Relaxed structures: Zr4Ni5Ag3Sn4

In Zr4Ni5Ag3Sn4, every Ag atom was replaced by Cu, Pt or Au. Each began in the structure of Zr4Ni5Ag3Sn4, and the atoms and the lattice relaxed within its symmetry.

Zr4Ni5Ag3Sn4 (P-43m), relaxed in vdW-DF2 (VASP):
{"group": "P-43m", "cell": {"a": 6.701}, "sites": [["Ag", "3c", 0, 0.5, 0.5], ["Ni", "1a", 0, 0, 0], ["Ni", "1b", 0.5, 0.5, 0.5], ["Ni", "3d", 0, 0, 0.5], ["Sn", "4e", 0.2463, 0.2463, 0.2463], ["Zr", "4e", 0.2365, 0.2365, 0.7635]]}

Zr4Ni5Ag3Sn4 (P-43m), relaxed in r2SCAN+rVV10 (our DFT code):
{"group": "P-43m", "cell": {"a": 6.447}, "sites": [["Ag", "3c", 0, 0.5, 0.5], ["Ni", "1a", 0, 0, 0], ["Ni", "1b", 0.5, 0.5, 0.5], ["Ni", "3d", 0, 0, 0.5], ["Sn", "4e", 0.2456, 0.2456, 0.2456], ["Zr", "4e", 0.2398, 0.2398, 0.7602]]}

Zr4Cu3Ni5Sn4 (P-43m), relaxed in PBEsol (our DFT code):
{"group": "P-43m", "cell": {"a": 6.274}, "sites": [["Cu", "3c", 0, 0.5, 0.5], ["Ni", "1a", 0, 0, 0], ["Ni", "1b", 0.5, 0.5, 0.5], ["Ni", "3d", 0, 0, 0.5], ["Sn", "4e", 0.2485, 0.2485, 0.2485], ["Zr", "4e", 0.248, 0.248, 0.752]]}

Zr4Cu3Ni5Sn4 (P-43m), relaxed in vdW-DF2 (VASP):
{"group": "P-43m", "cell": {"a": 6.526}, "sites": [["Cu", "3c", 0, 0.5, 0.5], ["Ni", "1a", 0, 0, 0], ["Ni", "1b", 0.5, 0.5, 0.5], ["Ni", "3d", 0, 0, 0.5], ["Sn", "4e", 0.2486, 0.2486, 0.2486], ["Zr", "4e", 0.2471, 0.2471, 0.7529]]}

Zr4Cu3Ni5Sn4 (P-43m), relaxed in r2SCAN+rVV10 (our DFT code):
{"group": "P-43m", "cell": {"a": 6.29}, "sites": [["Cu", "3c", 0, 0.5, 0.5], ["Ni", "1a", 0, 0, 0], ["Ni", "1b", 0.5, 0.5, 0.5], ["Ni", "3d", 0, 0, 0.5], ["Sn", "4e", 0.2485, 0.2485, 0.2485], ["Zr", "4e", 0.2481, 0.2481, 0.7519]]}

Zr4Ni5Pt3Sn4 (P-43m), unstable to distortion according to a learned potential, relaxed in PBEsol (our DFT code):
{"group": "P-43m", "cell": {"a": 6.387}, "sites": [["Ni", "1a", 0, 0, 0], ["Ni", "1b", 0.5, 0.5, 0.5], ["Ni", "3d", 0, 0, 0.5], ["Pt", "3c", 0, 0.5, 0.5], ["Sn", "4e", 0.2432, 0.2432, 0.2432], ["Zr", "4e", 0.2465, 0.2465, 0.7535]]}

Zr4Ni5Pt3Sn4 (P-43m), unstable to distortion according to a learned potential, relaxed in vdW-DF2 (VASP):
{"group": "P-43m", "cell": {"a": 6.646}, "sites": [["Ni", "1a", 0, 0, 0], ["Ni", "1b", 0.5, 0.5, 0.5], ["Ni", "3d", 0, 0, 0.5], ["Pt", "3c", 0, 0.5, 0.5], ["Sn", "4e", 0.2403, 0.2403, 0.2403], ["Zr", "4e", 0.249, 0.249, 0.751]]}

Zr4Ni5Pt3Sn4 (P-43m), unstable to distortion according to a learned potential, relaxed in r2SCAN+rVV10 (our DFT code):
{"group": "P-43m", "cell": {"a": 6.402}, "sites": [["Ni", "1a", 0, 0, 0], ["Ni", "1b", 0.5, 0.5, 0.5], ["Ni", "3d", 0, 0, 0.5], ["Pt", "3c", 0, 0.5, 0.5], ["Sn", "4e", 0.2432, 0.2432, 0.2432], ["Zr", "4e", 0.2466, 0.2466, 0.7534]]}

Zr4Ni5Au3Sn4 (P-43m), relaxed in PBEsol (our DFT code):
{"group": "P-43m", "cell": {"a": 6.452}, "sites": [["Au", "3c", 0, 0.5, 0.5], ["Ni", "1a", 0, 0, 0], ["Ni", "1b", 0.5, 0.5, 0.5], ["Ni", "3d", 0, 0, 0.5], ["Sn", "4e", 0.2417, 0.2417, 0.2417], ["Zr", "4e", 0.2427, 0.2427, 0.7573]]}

Zr4Ni5Au3Sn4 (P-43m), relaxed in vdW-DF2 (VASP):
{"group": "P-43m", "cell": {"a": 6.732}, "sites": [["Au", "3c", 0, 0.5, 0.5], ["Ni", "1a", 0, 0, 0], ["Ni", "1b", 0.5, 0.5, 0.5], ["Ni", "3d", 0, 0, 0.5], ["Sn", "4e", 0.2392, 0.2392, 0.2392], ["Zr", "4e", 0.2429, 0.2429, 0.7571]]}

Zr4Ni5Au3Sn4 (P-43m), relaxed in r2SCAN+rVV10 (our DFT code):
{"group": "P-43m", "cell": {"a": 6.468}, "sites": [["Au", "3c", 0, 0.5, 0.5], ["Ni", "1a", 0, 0, 0], ["Ni", "1b", 0.5, 0.5, 0.5], ["Ni", "3d", 0, 0, 0.5], ["Sn", "4e", 0.2417, 0.2417, 0.2417], ["Zr", "4e", 0.243, 0.243, 0.757]]}

Zr4Cu3Ni5Sn4 (P-43m), held on the lattice of Zr4Ni5Ag3Sn4, relaxed in r2SCAN (our DFT code):
{"group": "P-43m", "cell": {"a": 6.472}, "sites": [["Cu", "3c", 0, 0.5, 0.5], ["Ni", "1a", 0, 0, 0], ["Ni", "1b", 0.5, 0.5, 0.5], ["Ni", "3d", 0, 0, 0.5], ["Sn", "4e", 0.2485, 0.2485, 0.2485], ["Zr", "4e", 0.2471, 0.2471, 0.7529]]}

Zr4Cu3Ni5Sn4 (P-43m), held on the lattice of Zr4Ni5Ag3Sn4, relaxed in PBEsol (our DFT code):
{"group": "P-43m", "cell": {"a": 6.428}, "sites": [["Cu", "3c", 0, 0.5, 0.5], ["Ni", "1a", 0, 0, 0], ["Ni", "1b", 0.5, 0.5, 0.5], ["Ni", "3d", 0, 0, 0.5], ["Sn", "4e", 0.2484, 0.2484, 0.2484], ["Zr", "4e", 0.2473, 0.2473, 0.7527]]}

Zr4Cu3Ni5Sn4 (P-43m), held on the lattice of Zr4Ni5Ag3Sn4, relaxed in vdW-DF2 (VASP):
{"group": "P-43m", "cell": {"a": 6.702}, "sites": [["Cu", "3c", 0, 0.5, 0.5], ["Ni", "1a", 0, 0, 0], ["Ni", "1b", 0.5, 0.5, 0.5], ["Ni", "3d", 0, 0, 0.5], ["Sn", "4e", 0.2489, 0.2489, 0.2489], ["Zr", "4e", 0.2455, 0.2455, 0.7545]]}

Zr4Cu3Ni5Sn4 (P-43m), held on the lattice of Zr4Ni5Ag3Sn4, relaxed in r2SCAN+rVV10 (our DFT code):
{"group": "P-43m", "cell": {"a": 6.447}, "sites": [["Cu", "3c", 0, 0.5, 0.5], ["Ni", "1a", 0, 0, 0], ["Ni", "1b", 0.5, 0.5, 0.5], ["Ni", "3d", 0, 0, 0.5], ["Sn", "4e", 0.2484, 0.2484, 0.2484], ["Zr", "4e", 0.2473, 0.2473, 0.7527]]}
